Relaxed crystal structures

CrF3 (Pm-3m), relaxed in PBE:
{"group": "Pm-3m", "cell": {"a": 3.831}, "sites": [["Cr", "1a", 0, 0, 0], ["F", "3d", 0.5, 0, 0]]}

Cr2F5 (Cmmm), relaxed in PBE:
{"group": "Cmmm", "cell": {"a": 10.627, "b": 7.385, "c": 5.414}, "sites": [["Cr", "4e", 0.25, 0.25, 0], ["Cr", "4j", 0, 0.1739, 0.5], ["F", "4g", 0.3042, 0, 0], ["F", "16r", 0.1277, 0.1992, 0.2503]]}

Ca2CrF6 (Cmmm), relaxed in PBE:
{"group": "Cmmm", "cell": {"a": 5.503, "b": 16.489, "c": 5.628}, "sites": [["Cr", "4k", 0, 0, 0.1687], ["Ca", "4j", 0, 0.1718, 0.5], ["Ca", "4i", 0.5, 0.1624, 0], ["F", "16r", 0.2323, 0.0848, 0.2418], ["F", "8m", 0.25, 0.25, 0.2495]]}

Cr2F5 (Imma), relaxed in PBE:
{"group": "Imma", "cell": {"a": 6.028, "b": 7.267, "c": 10.632}, "sites": [["Cr", "4a", 0, 0, 0], ["Cr", "4c", 0.25, 0.25, 0.25], ["F", "4e", 0, 0.25, 0.9397], ["F", "16j", 0.2237, 0.0627, 0.1225]]}

CrF3 (P63/mmc), relaxed in PBE:
{"group": "P6_3/mmc", "cell": {"a": 5.523, "c": 9.529}, "sites": [["Cr", "4f", "1/3", "2/3", 0.6116], ["F", "6g", 0.5, 0, 0], ["F", "6h", 0.1847, 0.3694, 0.75]]}

Ca2CrF6 (Imma), relaxed in PBE:
{"group": "Imma", "cell": {"a": 5.626, "b": 5.497, "c": 16.7}, "sites": [["Cr", "4c", 0.25, 0.25, 0.25], ["Ca", "4e", 0, 0.25, 0.4258], ["Ca", "4e", 0, 0.25, 0.9102], ["F", "8f", 0.2472, 0, 0], ["F", "16j", 0.2488, 0.0154, 0.3362]]}

Cr5F14 (P4/m), relaxed in PBE:
{"group": "P4/m", "cell": {"a": 8.578, "c": 3.832}, "sites": [["Cr", "1a", 0, 0, 0], ["Cr", "4j", 0.4004, 0.2001, 0], ["F", "4j", 0.2012, 0.1, 0], ["F", "4j", 0.3001, 0.3997, 0], ["F", "2e", 0, 0.5, 0], ["F", "4k", 0.3996, 0.1996, 0.5]]}
